Relaxed structures: Pnnm RuP2(101) on Pm-3m CsCl(100)

1 cell of RuP2(101) on 2 of CsCl(100), with [010] along [011]; the film is strained by −1.3% and −1.8% in the plane and +0.5% along its normal. The learned potential PET-MAD placed the film on the substrate, for up to three pairs of terminations. DFT then relaxed up to 6 Å on each side of the interface, with the rest of the substrate held and the rest of the film rigid, and the same atoms of each slab alone.

The interface (10 Cl, 10 Cs, 36 P and 18 Ru atoms), relaxed in r2SCAN+rVV10:
74
Lattice="4.0925 4.0925 0 -4.0925 4.0925 0 0 0 56" pbc="T T F"
Cl 2.041 2.044 6.734
Cs 0.008 4.099 8.42
Cs -0.001 8.181 8.428
Cl 2.045 6.139 10.411
Cl 2.039 2.044 10.564
Cs 0 0 12.52
Cs 0 4.093 12.52
Cl -2.046 2.046 14.566
Cl 2.046 2.046 14.566
Cs 0 0 16.612
Cs 0 4.093 16.612
Cl -2.046 2.046 18.658
Cl 2.046 2.046 18.658
Cs 0 0 20.705
Cs 0 4.093 20.705
Cl -2.032 2.068 22.664
Cl 2.055 2.081 22.844
Cs 0.031 0.047 24.834
Cs 0.021 4.154 24.765
Cl -2.013 2.088 26.326
P 0.437 3.924 28.412
P -0.635 6.983 28.49
Ru 1.467 1.98 28.837
Ru 1.422 5.991 28.751
P -1.654 3.97 29.047
P -0.591 0.921 29.09
P 0.404 6.012 30.84
P 1.442 2.961 30.873
Ru -1.617 4.977 31.278
Ru 2.477 4.999 31.26
P -0.596 2.93 31.689
P -3.651 3.963 31.687
P 1.415 5.029 33.378
P -1.659 6.058 33.37
Ru -0.622 3.997 33.792
Ru 3.47 3.997 33.793
P 0.411 1.936 34.211
P -2.659 2.973 34.207
P 2.407 4.036 35.904
P -0.666 5.065 35.897
Ru 0.371 3.004 36.319
Ru 0.37 7.096 36.32
P -1.666 1.98 36.734
P -2.688 5.036 36.738
P 0.327 4.073 38.424
P -0.692 7.135 38.431
Ru 1.364 2.011 38.845
Ru 1.363 6.104 38.847
P -0.673 0.987 39.26
P -1.696 4.043 39.265
P 1.32 3.08 40.951
P 0.3 6.143 40.958
Ru -1.736 5.111 41.372
Ru 2.355 5.111 41.374
P -0.703 3.05 41.791
P -3.773 4.087 41.787
P 1.293 5.15 43.485
P -1.78 6.179 43.478
Ru -0.743 4.118 43.899
Ru 3.348 4.118 43.9
P 0.29 2.057 44.318
P -2.78 3.094 44.314
P 2.303 4.135 46.01
P -0.758 5.165 46.008
Ru 0.267 3.117 46.388
Ru 0.257 7.206 46.389
P -1.776 2.084 46.825
P -2.797 5.15 46.824
P 0.296 4.134 48.709
P -0.754 7.18 48.715
Ru 1.266 2.039 48.821
Ru 1.34 6.208 48.821
P -0.756 1.11 49.27
P -1.817 4.135 49.265

The strained slab of Pnnm RuP2(101) alone (36 P and 18 Ru atoms), relaxed in r2SCAN+rVV10:
54
Lattice="4.0925 4.0925 0 -4.0925 4.0925 0 0 0 34.56" pbc="T T F"
P 0.43 4.037 6.842
P -0.628 7.071 6.842
Ru 1.441 2.042 7.236
Ru 1.366 6.061 7.236
P -0.617 0.981 7.494
P -1.665 4.026 7.494
P 1.444 2.998 9.282
P 0.413 6.056 9.283
Ru -1.619 5.015 9.705
Ru 2.487 5.028 9.706
P -0.592 2.965 10.125
P -3.648 4.001 10.123
P 1.414 5.065 11.812
P -1.66 6.095 11.805
Ru -0.623 4.033 12.226
Ru 3.469 4.033 12.227
P 0.41 1.972 12.645
P -2.66 3.009 12.641
P 2.406 4.072 14.339
P -0.667 5.102 14.331
Ru 0.37 3.041 14.753
Ru 0.369 7.133 14.754
P -1.667 2.016 15.168
P -2.689 5.072 15.172
P 0.326 4.109 16.858
P -0.693 7.172 16.866
Ru 1.363 2.048 17.28
Ru 1.362 6.14 17.281
P -0.674 1.024 17.695
P -1.696 4.079 17.699
P 1.319 3.116 19.385
P 0.3 6.179 19.393
Ru -1.737 5.147 19.807
Ru 2.355 5.147 19.808
P -0.704 3.087 20.226
P -3.774 4.123 20.222
P 1.292 5.186 21.92
P -1.781 6.216 21.912
Ru -0.744 4.155 22.334
Ru 3.347 4.154 22.335
P -2.781 3.13 22.749
P 0.289 2.094 22.753
P 2.302 4.171 24.445
P -0.759 5.201 24.442
Ru 0.266 3.154 24.823
Ru 0.256 7.242 24.823
P -1.777 2.121 25.259
P -2.798 5.187 25.259
P 0.295 4.17 27.144
P -0.755 7.217 27.149
Ru 1.266 2.075 27.256
Ru 1.339 6.245 27.256
P -0.756 1.147 27.704
P -1.818 4.172 27.699

The interface (10 Cl, 10 Cs, 36 P and 18 Ru atoms), relaxed in r2SCAN+rVV10:
74
Lattice="4.0925 4.0925 0 -4.0925 4.0925 0 0 0 57.6" pbc="T T F"
Cs 0.005 8.167 6.974
Cl -2.034 2.037 8.649
Cl -2.047 6.129 8.645
Cs 0.004 4.089 10.573
Cs -4.089 4.089 10.858
Cl -2.046 2.046 12.782
Cl 2.046 2.046 12.782
Cs 0 0 14.828
Cs 0 4.093 14.828
Cl -2.046 2.046 16.874
Cl 2.046 2.046 16.874
Cs 0 0 18.921
Cs 0 4.093 18.921
Cl -2.046 2.046 20.967
Cl 2.046 2.046 20.967
Cs -0.022 4.088 22.88
Cs 4.061 4.087 23.209
Cl 1.993 2.048 25.085
Cl 1.981 6.108 25.088
Cs -0.095 4.063 26.692
P 0.013 1.165 29.742
P 1.068 6.321 29.76
Ru 2.075 4.321 30.148
Ru -2.093 4.247 30.161
P 0.02 3.255 30.422
P -1.029 6.304 30.411
P -3.043 4.234 32.207
P 2.081 5.265 32.199
Ru -0.967 3.204 32.629
Ru 3.111 3.191 32.628
P 1.081 2.177 33.047
P 0.046 5.233 33.048
P -2.043 3.241 34.734
P 3.069 4.271 34.727
Ru 0.012 2.209 35.15
Ru 0.013 6.302 35.148
P 1.046 4.241 35.568
P -2.024 5.278 35.563
P -1.05 2.248 37.261
P -0.031 7.37 37.254
Ru 1.005 1.216 37.677
Ru 1.006 5.309 37.675
P 2.039 3.248 38.094
P -1.031 4.285 38.09
P -0.057 1.255 39.788
P 0.962 6.377 39.781
Ru -2.095 4.316 40.204
Ru 1.999 4.316 40.202
P -0.038 3.292 40.617
P -1.06 6.348 40.621
P -3.157 4.355 42.315
P 1.955 5.385 42.307
Ru -1.102 3.323 42.73
Ru 2.992 3.324 42.729
P 0.955 2.299 43.144
P -0.068 5.355 43.148
P -2.164 3.362 44.842
P 2.948 4.392 44.834
Ru -0.109 2.33 45.257
Ru -0.108 6.423 45.256
P 0.925 4.362 45.675
P -2.145 5.399 45.671
P -1.154 2.348 47.367
P -0.123 7.47 47.365
Ru 0.892 1.326 47.746
Ru 0.902 5.422 47.745
P 1.931 3.363 48.181
P -1.141 4.389 48.182
P -0.119 1.3 50.072
P 0.931 6.439 50.066
Ru 1.902 4.344 50.178
Ru -2.117 4.421 50.178
P -0.12 3.415 50.626
P -1.182 6.44 50.621
